Relaxed structures from a DFT study of these cases:
- tricarbonyl(trimethylenemethane)ruthenium adsorbed on a full inhibitor layer of butyltrihydroxysilane (bound by Si(nBu)(OH)3 + NH2* → SiC4H11O3* + NH3; 3.4 per nm²) on amorphous Si3N4 with 4.3 NH2 and 4.3 NH per nm²
- the reaction [C4H11O3Si]* + Ru(tmm)(CO)3 → [C4H11O3Si]Ru(tmm)(CO)2* + CO (Ru(tmm)(CO)3 = tricarbonyl(trimethylenemethane)ruthenium) at a full inhibitor layer of butyltrihydroxysilane (bound by Si(nBu)(OH)3 + NH2* → SiC4H11O3* + NH3; 3.4 per nm²) on amorphous Si3N4 with 4.3 NH2 and 4.3 NH per nm²
- the reaction N-H* + Ru(tmm)(CO)3 → N-Ru(CO)3(tmm·H)* (Ru(tmm)(CO)3 = tricarbonyl(trimethylenemethane)ruthenium) at a full inhibitor layer of butyltrihydroxysilane (bound by Si(nBu)(OH)3 + NH2* → SiC4H11O3* + NH3; 3.4 per nm²) on amorphous Si3N4 with 4.3 NH2 and 4.3 NH per nm²
- the reaction Ru(tmm)(CO)3 → Ru(tmm)(CO)2* + CO (Ru(tmm)(CO)3 = tricarbonyl(trimethylenemethane)ruthenium) at a full inhibitor layer of butyltrihydroxysilane (bound by Si(nBu)(OH)3 + NH2* → SiC4H11O3* + NH3; 3.4 per nm²) on amorphous Si3N4 with 4.3 NH2 and 4.3 NH per nm²
- tricarbonyl(trimethylenemethane)ruthenium adsorbed on a full inhibitor layer of butyltrihydroxysilane (bound by Si(nBu)(OH)3 + NH2* → SiC4H11O3* + NH3; 3.4 per nm²), less one molecule per cell, on amorphous Si3N4 with 4.3 NH2 and 4.3 NH per nm²
- the reaction [C4H11O3Si]* + Ru(tmm)(CO)3 → [C4H11O3Si]Ru(tmm)(CO)2* + CO (Ru(tmm)(CO)3 = tricarbonyl(trimethylenemethane)ruthenium) at a full inhibitor layer of butyltrihydroxysilane (bound by Si(nBu)(OH)3 + NH2* → SiC4H11O3* + NH3; 3.4 per nm²), less one molecule per cell, on amorphous Si3N4 with 4.3 NH2 and 4.3 NH per nm²
- the reaction N-H* + Ru(tmm)(CO)3 → N-Ru(CO)3(tmm·H)* (Ru(tmm)(CO)3 = tricarbonyl(trimethylenemethane)ruthenium) at a full inhibitor layer of butyltrihydroxysilane (bound by Si(nBu)(OH)3 + NH2* → SiC4H11O3* + NH3; 3.4 per nm²), less one molecule per cell, on amorphous Si3N4 with 4.3 NH2 and 4.3 NH per nm²
- the reaction Ru(tmm)(CO)3 → Ru(tmm)(CO)2* + CO (Ru(tmm)(CO)3 = tricarbonyl(trimethylenemethane)ruthenium) at a full inhibitor layer of butyltrihydroxysilane (bound by Si(nBu)(OH)3 + NH2* → SiC4H11O3* + NH3; 3.4 per nm²), less one molecule per cell, on amorphous Si3N4 with 4.3 NH2 and 4.3 NH per nm²

They can include metastable forms and reference structures, such as a clean host or a free molecule. Learned potentials proposed many of the starting structures, and made any amorphous part.

A slab (C19H61N43O12RuSi34), relaxed in r2SCAN+rVV10 with the first 39 atoms held:
170
Lattice="10.7284 0 0 0.5929 10.8538 0 0 0 32.5" pbc="T T F"
H 2.188 4.547 6
H 5.754 2.33 6.18
H 10.494 4.261 6.169
H 3.997 7.335 6.398
H 6.981 8.052 6.418
H 3.483 2.948 6.589
H 6.258 10.457 6.727
H 5.228 4.859 6.786
Si 1.007 4.577 6.898
H 1.956 8.568 7.009
H 10.335 1.802 7.179
N 3.734 6.919 7.282
Si 5.192 1.868 7.478
N 3.711 2.662 7.536
N 8.811 6.255 7.483
H 2.967 10.382 7.474
N 5.474 0.144 7.553
H 8.732 0.884 7.606
H 11.187 8.916 7.608
N 0.959 6.191 7.706
Si 7.428 7.49 7.714
N 8.138 0.096 7.828
Si 4.791 5.75 7.882
Si 2.231 7.385 7.867
N 10.335 8.554 8.019
N 1.193 3.546 8.275
Si 10.277 6.88 8.401
N 3.258 10.443 8.433
Si 10.619 2.415 8.501
N 6.178 6.616 8.522
Si 6.697 0.455 8.707
N 6.376 2.136 8.839
Si 2.889 3.427 8.774
Si 9.291 9.658 8.783
Si 8.696 4.95 8.914
N 7.897 8.588 8.904
N 9.094 3.269 8.985
N 3.942 4.813 9.137
N 2.371 7.853 9.543
Si 2.273 0.8 9.618
N 0.555 1.153 9.554
Si 3.481 9.26 9.629
N 9.787 5.987 9.785
Si 7.484 3.026 9.874
N 7.273 4.746 9.892
N 3.107 2.263 9.997
N 4.973 8.626 9.986
Si 6.621 8.925 10.005
Si 6.411 6.196 10.217
N 7.08 10.528 10.329
N 9.628 10.566 10.285
Si 3.932 5.07 10.83
N 3.425 10.556 10.813
Si 10.509 0.297 10.869
Si 1.999 7.063 11.099
N 6.935 7.632 11.144
N 4.997 6.272 11.224
N 2.328 5.342 11.329
Si 10.056 5.753 11.436
N 7.76 2.495 11.517
N 0.971 9.688 11.51
Si 8.408 10.317 11.463
Si 3.675 2.434 11.633
Si 4.8 7.942 11.626
N 4.653 3.791 11.665
N 10.548 4.108 11.721
N 0.422 7.049 11.757
N 3.065 8.002 12.149
N 4.761 1.256 12.238
N 8.986 8.827 12.24
N 10.451 1.365 12.254
Si 9.422 2.819 12.264
Si 10.651 8.585 12.348
Si 4.387 10.709 12.264
Si 1.426 4.223 12.35
N 2.2 2.68 12.535
N 8.74 6.023 12.487
Si 7.946 7.501 12.524
H 4.969 4.125 12.571
Si 6.473 1.736 12.713
N 5.212 9.269 12.687
Si 2.136 9.411 12.749
N 7.269 0.226 12.873
H 6.134 9.435 13.071
Si 1.239 1.406 13.203
H 8.618 5.297 13.2
N 2.928 10.847 13.295
H 7.868 0.083 13.671
H 2.823 7.115 13.745
N 9.063 3.375 13.832
N 0.834 8.925 13.805
O 1.287 4.775 13.888
O 7.15 7.642 13.923
N 6.45 2.486 14.232
H 8.219 2.973 14.249
H 6.23 3.477 14.259
H 3.862 1.888 14.515
H 9.85 3.44 14.463
O 5.3 5.825 14.597
H 4.359 6.109 14.606
H 0.962 8.299 14.584
O 0.808 1.689 14.746
H 4.1 3.634 14.685
O 2.798 6.771 14.672
H 10.173 6.965 15.093
H 2.935 10.479 15.136
C 3.773 2.729 15.192
Si 1.615 5.73 15.152
Si 6.297 7 15.159
H 2.722 2.853 15.453
H 4.336 8.367 15.6
H 5.788 9.321 15.608
H 10.605 10.216 15.565
O 8.181 9.882 15.73
C 10.79 6.463 15.847
C 7.319 0.129 15.882
C 5.363 8.387 15.98
Si 0.81 0.804 16.14
O 7.306 6.164 16.141
O 2.601 10.546 16.055
H 10.205 5.585 16.153
O 10.098 0.031 16.261
H 4.1 0.379 16.328
Ru 6.686 1.871 16.338
C 4.519 2.475 16.451
C 8.265 2.951 16.528
H 3.166 4.806 16.523
O 2.221 4.963 16.459
H 8.091 6.608 16.473
H 5.375 4.447 16.573
H 0.826 8.28 16.782
C 4.598 1.145 16.905
O 9.133 3.578 16.926
C 5.29 3.489 17.072
C 11.039 7.356 17.072
H 9.065 8.2 17.136
H 0.7 2.922 17.333
C 5.317 8.386 17.51
C 1.018 1.912 17.605
H 3.543 7.192 17.629
H 2.093 1.998 17.803
H 5.035 6.273 17.761
H 0.989 6.839 17.757
C 9.762 7.712 17.826
H 6.334 8.39 17.926
H 4.834 9.307 17.855
H 4.679 0.926 17.963
C 6.976 1.43 18.139
H 5.426 3.504 18.148
C 4.544 7.201 18.074
H 9.287 6.786 18.175
H 9.969 1.278 18.668
H 10.432 9.586 18.658
C 0.3 1.462 18.88
C 10.007 8.643 19.005
H 0.702 0.499 19.216
O 7.168 1.164 19.234
H 9.082 8.866 19.541
C 4.435 7.23 19.592
H 10.727 3.432 19.668
H 10.706 8.195 19.716
H 3.927 8.137 19.927
C 0.413 2.477 20.011
H 3.873 6.374 19.971
H 5.424 7.214 20.056
H 1.472 2.664 20.221
H 9.368 1.847 21.086
C 10.429 2.023 21.278
H 0.126 1.089 21.652
H 10.506 2.767 22.073

A slab (C12H55N43O9Si34), relaxed in r2SCAN+rVV10 with the first 39 atoms held:
153
Lattice="10.7284 0 0 0.5929 10.8538 0 0 0 27.5" pbc="T T F"
H 2.188 4.547 6
H 5.754 2.33 6.18
H 10.494 4.261 6.169
H 3.997 7.335 6.398
H 6.981 8.052 6.417
H 3.483 2.948 6.589
H 6.258 10.457 6.727
H 5.228 4.859 6.786
Si 1.007 4.577 6.898
H 1.956 8.568 7.009
H 10.335 1.802 7.178
N 3.734 6.919 7.282
Si 5.192 1.868 7.478
N 3.711 2.662 7.536
N 8.811 6.255 7.483
H 2.967 10.382 7.474
N 5.474 0.144 7.553
H 8.732 0.884 7.605
H 11.187 8.916 7.608
N 0.959 6.191 7.706
Si 7.428 7.49 7.714
N 8.138 0.096 7.828
Si 4.791 5.75 7.882
Si 2.231 7.385 7.867
N 10.335 8.554 8.019
N 1.193 3.546 8.275
Si 10.277 6.88 8.401
N 3.258 10.443 8.433
Si 10.619 2.415 8.501
N 6.178 6.616 8.522
Si 6.697 0.455 8.707
N 6.376 2.136 8.839
Si 2.889 3.427 8.774
Si 9.291 9.658 8.783
Si 8.696 4.95 8.914
N 7.897 8.588 8.904
N 9.094 3.269 8.985
N 3.942 4.813 9.137
N 2.371 7.853 9.543
Si 2.261 0.793 9.62
N 0.541 1.139 9.559
Si 3.484 9.262 9.629
Si 7.494 3.032 9.843
N 9.803 5.963 9.781
N 7.272 4.744 9.886
N 3.086 2.256 9.991
N 4.98 8.639 10.009
Si 6.64 8.927 10.032
Si 6.42 6.199 10.218
N 7.1 10.536 10.341
N 9.641 10.526 10.311
Si 3.917 5.086 10.824
N 3.417 10.548 10.813
Si 10.515 0.281 10.898
Si 1.961 7.065 11.097
N 6.992 7.611 11.117
N 5.003 6.276 11.238
N 2.298 5.342 11.302
Si 10.032 5.753 11.439
N 7.777 2.477 11.469
Si 8.422 10.336 11.509
Si 3.654 2.441 11.62
N 4.636 3.788 11.608
Si 4.751 7.94 11.617
N 0.952 9.689 11.613
N 11.109 7.061 11.745
N 10.505 4.115 11.811
N 4.734 1.258 12.232
N 3.044 7.978 12.154
N 10.472 1.369 12.261
Si 9.411 2.777 12.287
Si 4.368 10.705 12.275
Si 1.423 4.23 12.363
Si 10.629 8.573 12.419
N 8.952 8.856 12.354
N 2.209 2.693 12.548
H 5.062 4.045 12.492
N 8.698 6.021 12.463
Si 7.907 7.51 12.549
Si 6.443 1.768 12.556
N 5.257 9.273 12.625
Si 2.136 9.375 12.823
N 7.38 0.382 12.887
Si 1.264 1.406 13.228
H 8.69 5.398 13.259
N 2.919 10.838 13.307
H 3.162 6.969 13.629
H 5.617 9.135 13.561
H 7.925 10.715 13.75
N 6.189 2.782 13.897
N 9.024 3.215 13.938
O 1.329 4.856 13.877
N 0.874 8.778 13.878
O 7.082 7.534 13.96
H 6.706 3.617 14.112
H 5.27 2.8 14.312
H 8.477 2.512 14.429
H 9.907 3.282 14.444
O 3.348 6.483 14.473
H 1.003 8.008 14.523
O 0.795 1.793 14.727
H 4.91 5.967 14.699
H 8.451 4.797 15.017
O 5.73 5.529 15.03
Si 2.282 5.38 15.082
Si 6.986 6.554 15.294
H 6.799 9.863 15.263
H 3.92 0.085 15.505
O 8.329 5.651 15.473
H 1.294 9.937 15.502
O 3.228 4.16 15.668
H 4.166 4.383 15.769
H 5.208 1.239 15.904
H 11.07 6.57 16.006
H 4.886 8.441 16.075
C 4.736 0.301 16.201
H 9.075 1.139 16.226
C 6.342 10.021 16.248
O 1.703 10.438 16.228
Si 0.775 1.18 16.261
C 1.243 6.102 16.426
H 2.451 2.614 16.677
H 9.774 3.619 16.721
H 2.422 7.909 16.681
C 5.728 8.711 16.728
C 6.75 7.566 16.818
H 7.169 10.286 16.917
C 9.814 1.452 16.979
H 7.422 3.036 16.987
H 0.864 5.28 17.046
O 1.898 1.963 17.134
H 4.276 0.452 17.179
H 7.718 7.954 17.159
C 2.017 7.1 17.299
C 9.513 2.867 17.478
H 6.444 6.844 17.583
H 2.887 6.601 17.744
H 5.28 8.885 17.711
H 9.69 0.743 17.807
C 8.056 3.07 17.883
H 8.207 5.221 18.038
H 11.051 8.237 17.951
H 10.164 3.081 18.332
C 1.173 7.716 18.407
H 7.737 2.228 18.509
C 7.84 4.38 18.628
H 2.356 9.507 18.65
H 6.784 4.55 18.847
H 0.751 6.917 19.028
C 1.969 8.691 19.263
H 8.379 4.376 19.578
H 2.818 8.191 19.737
H 1.355 9.123 20.056

A slab (C19H61N43O12RuSi34), relaxed in r2SCAN+rVV10 with the first 39 atoms held:
170
Lattice="10.7284 0 0 0.5929 10.8538 0 0 0 32.5" pbc="T T F"
H 2.188 4.547 6
H 5.754 2.33 6.18
H 10.494 4.261 6.169
H 3.997 7.335 6.398
H 6.981 8.052 6.418
H 3.483 2.948 6.589
H 6.258 10.457 6.727
H 5.228 4.859 6.786
Si 1.007 4.577 6.898
H 1.956 8.568 7.009
H 10.335 1.802 7.179
N 3.734 6.919 7.282
Si 5.192 1.868 7.478
N 3.711 2.662 7.536
N 8.811 6.255 7.483
H 2.967 10.382 7.474
N 5.474 0.144 7.553
H 8.732 0.884 7.606
H 11.187 8.916 7.608
N 0.959 6.191 7.706
Si 7.428 7.49 7.714
N 8.138 0.096 7.828
Si 4.791 5.75 7.882
Si 2.231 7.385 7.867
N 10.335 8.554 8.019
N 1.193 3.546 8.275
Si 10.277 6.88 8.401
N 3.258 10.443 8.433
Si 10.619 2.415 8.501
N 6.178 6.616 8.522
Si 6.697 0.455 8.707
N 6.376 2.136 8.839
Si 2.889 3.427 8.774
Si 9.291 9.658 8.783
Si 8.696 4.95 8.914
N 7.897 8.588 8.904
N 9.094 3.269 8.985
N 3.942 4.813 9.137
N 2.371 7.853 9.543
Si 2.261 0.792 9.619
N 0.541 1.137 9.557
Si 3.484 9.261 9.629
Si 7.494 3.032 9.841
N 9.802 5.965 9.78
N 7.272 4.745 9.885
N 3.083 2.257 9.993
N 4.98 8.639 10.005
Si 6.638 8.931 10.029
Si 6.419 6.199 10.219
N 7.101 10.538 10.338
N 9.641 10.525 10.309
Si 3.916 5.084 10.824
N 3.416 10.547 10.813
Si 10.515 0.279 10.893
Si 1.965 7.065 11.099
N 6.977 7.619 11.127
N 5.002 6.274 11.235
N 2.298 5.342 11.305
Si 10.032 5.756 11.44
N 7.778 2.476 11.465
Si 8.422 10.336 11.507
Si 3.65 2.441 11.623
N 4.631 3.787 11.612
Si 4.764 7.939 11.617
N 0.956 9.691 11.613
N 11.112 7.062 11.747
N 10.506 4.117 11.807
N 4.731 1.257 12.227
N 3.052 7.976 12.155
N 10.467 1.369 12.255
Si 9.409 2.781 12.283
N 8.958 8.857 12.346
Si 4.369 10.705 12.274
Si 1.419 4.233 12.364
Si 10.634 8.575 12.419
Si 6.442 1.771 12.549
H 5.049 4.045 12.5
N 8.694 6.024 12.458
N 2.203 2.693 12.555
Si 7.911 7.516 12.552
N 5.255 9.277 12.627
Si 2.143 9.372 12.822
N 7.369 0.378 12.882
Si 1.257 1.398 13.214
H 8.66 5.375 13.234
N 2.92 10.839 13.31
H 5.676 9.155 13.539
H 3.197 6.94 13.644
H 7.914 10.717 13.749
N 6.206 2.797 13.88
N 9.022 3.235 13.926
O 1.322 4.859 13.882
N 0.88 8.78 13.88
H 6.655 3.685 14.032
O 7.104 7.566 13.971
H 5.31 2.774 14.343
H 8.415 2.582 14.415
H 9.894 3.275 14.45
O 3.388 6.436 14.475
H 1.011 7.996 14.508
H 4.96 5.86 14.632
O 0.766 1.764 14.718
O 5.815 5.462 14.91
H 8.498 4.844 15.039
H 4.608 0.291 15.118
Si 2.3 5.356 15.076
Si 6.99 6.542 15.276
O 8.369 5.702 15.482
H 7.289 9.772 15.487
O 3.199 4.059 15.595
H 1.346 9.916 15.575
H 5.024 8.625 15.785
H 5.848 1.264 15.925
C 5.2 0.393 16.034
H 4.058 4.266 15.991
H 0.626 6.824 16.115
Si 0.747 1.183 16.25
H 9.052 1.257 16.323
C 6.607 9.994 16.32
O 1.699 10.453 16.305
H 2.412 2.698 16.446
C 1.339 6.071 16.475
C 5.752 8.764 16.598
H 9.887 3.695 16.652
H 4.495 0.596 16.842
C 6.607 7.504 16.803
H 0.709 5.286 16.911
C 9.84 1.551 17.032
O 1.949 2.034 16.999
H 2.971 7.357 17.126
H 7.549 3.316 17.228
H 7.255 10.167 17.187
H 7.535 7.767 17.323
C 9.669 3.005 17.477
H 6.099 6.791 17.464
H 5.151 8.954 17.491
C 2.241 6.667 17.567
H 9.712 0.89 17.896
C 8.291 3.337 18.036
H 8.607 5.476 18.044
H 2.822 5.86 18.03
H 10.422 3.218 18.241
O 5.039 3.877 18.184
H 1.027 8.312 18.212
H 3.703 10.387 18.423
C 4.148 3.241 18.563
C 1.458 7.403 18.65
H 7.992 2.554 18.742
C 8.278 4.692 18.73
H 0.62 6.778 18.974
Ru 2.667 2.24 19.122
H 7.28 4.949 19.088
C 3.541 0.163 19.195
H 4.617 0.12 19.321
H 1.481 10.848 19.298
H 3.196 8.349 19.544
H 8.958 4.691 19.585
C 1.684 3.715 19.73
C 2.331 7.753 19.845
C 1.331 0.668 20.025
C 2.724 0.539 20.298
O 1.117 4.57 20.258
H 2.701 6.845 20.327
H 1.783 8.329 20.593
H 0.674 1.035 20.804
C 3.274 1.611 21.092
H 4.345 1.629 21.256
H 2.677 2.015 21.901
O 5.479 4.74 24.92
C 6.118 5.415 25.554

A slab (C18H61N43O11RuSi34), relaxed in r2SCAN+rVV10 with the first 39 atoms held:
168
Lattice="10.7284 0 0 0.5929 10.8538 0 0 0 32.5" pbc="T T F"
H 2.188 4.547 6
H 5.754 2.33 6.18
H 10.494 4.261 6.169
H 3.997 7.335 6.398
H 6.981 8.052 6.418
H 3.483 2.948 6.589
H 6.258 10.457 6.727
H 5.228 4.859 6.786
Si 1.007 4.577 6.898
H 1.956 8.568 7.009
H 10.335 1.802 7.179
N 3.734 6.919 7.282
Si 5.192 1.868 7.478
N 3.711 2.662 7.536
N 8.811 6.255 7.483
H 2.967 10.382 7.474
N 5.474 0.144 7.553
H 8.732 0.884 7.606
H 11.187 8.916 7.608
N 0.959 6.191 7.706
Si 7.428 7.49 7.714
N 8.138 0.096 7.828
Si 4.791 5.75 7.882
Si 2.231 7.385 7.867
N 10.335 8.554 8.019
N 1.193 3.546 8.275
Si 10.277 6.88 8.401
N 3.258 10.443 8.433
Si 10.619 2.415 8.501
N 6.178 6.616 8.522
Si 6.697 0.455 8.707
N 6.376 2.136 8.839
Si 2.889 3.427 8.774
Si 9.291 9.658 8.783
Si 8.696 4.95 8.914
N 7.897 8.588 8.904
N 9.094 3.269 8.985
N 3.942 4.813 9.137
N 2.371 7.853 9.543
Si 2.261 0.793 9.62
N 0.542 1.139 9.56
Si 3.484 9.261 9.629
Si 7.495 3.031 9.842
N 9.8 5.967 9.782
N 7.272 4.743 9.887
N 3.086 2.256 9.991
N 4.98 8.639 10.01
Si 6.639 8.926 10.033
Si 6.42 6.198 10.219
N 7.101 10.535 10.34
N 9.641 10.526 10.31
Si 3.916 5.086 10.823
N 3.417 10.548 10.814
Si 10.516 0.278 10.896
Si 1.96 7.065 11.096
N 6.989 7.61 11.121
N 5.001 6.276 11.237
N 2.295 5.341 11.292
Si 10.029 5.754 11.44
N 7.778 2.473 11.467
Si 8.422 10.336 11.509
Si 3.654 2.441 11.62
N 4.63 3.79 11.613
Si 4.754 7.939 11.619
N 0.955 9.687 11.61
N 11.109 7.061 11.749
N 10.5 4.11 11.796
N 4.734 1.257 12.229
N 3.044 7.977 12.156
N 10.472 1.366 12.263
Si 9.409 2.775 12.284
Si 1.417 4.225 12.343
Si 4.37 10.704 12.273
Si 10.63 8.576 12.422
N 8.954 8.857 12.351
N 2.204 2.689 12.545
H 5.054 4.047 12.498
N 8.697 6.021 12.468
Si 6.444 1.767 12.554
Si 7.909 7.511 12.553
N 5.257 9.274 12.627
Si 2.136 9.376 12.825
N 7.376 0.379 12.887
Si 1.262 1.401 13.222
H 8.698 5.408 13.272
N 2.921 10.838 13.31
H 5.658 9.149 13.547
H 3.129 7.006 13.643
O 1.313 4.859 13.849
H 7.927 10.71 13.75
N 6.207 2.795 13.884
N 9.028 3.214 13.934
N 0.871 8.794 13.882
H 6.689 3.663 14.043
O 7.098 7.549 13.97
H 5.305 2.797 14.336
H 8.469 2.523 14.427
H 9.907 3.288 14.444
O 3.283 6.546 14.509
H 0.99 8.038 14.546
H 4.853 5.97 14.62
O 0.796 1.779 14.733
O 5.687 5.514 14.878
H 8.391 4.755 15.006
Si 2.238 5.401 15.062
H 4.398 0.214 15.208
Si 6.925 6.518 15.263
H 7.147 9.749 15.42
O 8.253 5.602 15.471
O 3.2 4.162 15.591
H 1.516 9.964 15.652
H 4.116 4.391 15.816
H 5.693 1.224 15.879
H 10.946 6.449 15.869
H 4.938 8.561 15.872
C 5.072 0.346 16.062
Si 0.866 1.238 16.28
C 6.522 9.966 16.298
O 1.908 10.528 16.335
H 2.492 2.808 16.424
C 1.11 6.043 16.367
H 9.169 1.187 16.45
C 5.709 8.722 16.64
H 9.832 3.655 16.73
C 6.599 7.478 16.804
H 2.218 7.872 16.782
H 4.44 0.557 16.927
H 0.728 5.19 16.942
O 2.037 2.152 16.997
C 9.972 1.52 17.123
H 7.225 10.157 17.117
C 1.693 7.081 17.33
H 7.547 7.759 17.276
H 7.594 3.056 17.544
H 6.138 6.755 17.488
C 9.746 2.963 17.578
H 10.653 8.268 17.553
H 5.156 8.912 17.565
O 5.225 4.068 17.924
H 9.918 0.85 17.989
H 2.449 6.61 17.97
H 8.469 5.357 18.09
C 0.612 7.709 18.202
C 8.408 3.204 18.263
H 10.552 3.237 18.268
C 4.328 3.479 18.359
H 10.75 6.915 18.669
H 1.803 9.4 18.793
H 3.761 10.633 18.781
C 8.329 4.6 18.865
H 8.268 2.449 19.047
Ru 2.84 2.596 19.079
H 7.365 4.78 19.342
C 1.19 8.629 19.262
C 3.645 0.512 19.423
H 4.723 0.451 19.511
C 1.916 4.164 19.519
H 9.112 4.741 19.614
H 0.972 0.513 19.682
H 11.136 9.121 19.844
O 1.388 5.092 19.96
H 1.822 8.073 19.959
C 1.497 1.251 20.275
C 2.898 1.086 20.49
H 0.912 1.765 21.027
C 3.53 2.239 21.088
H 4.608 2.236 21.194
H 2.992 2.783 21.855
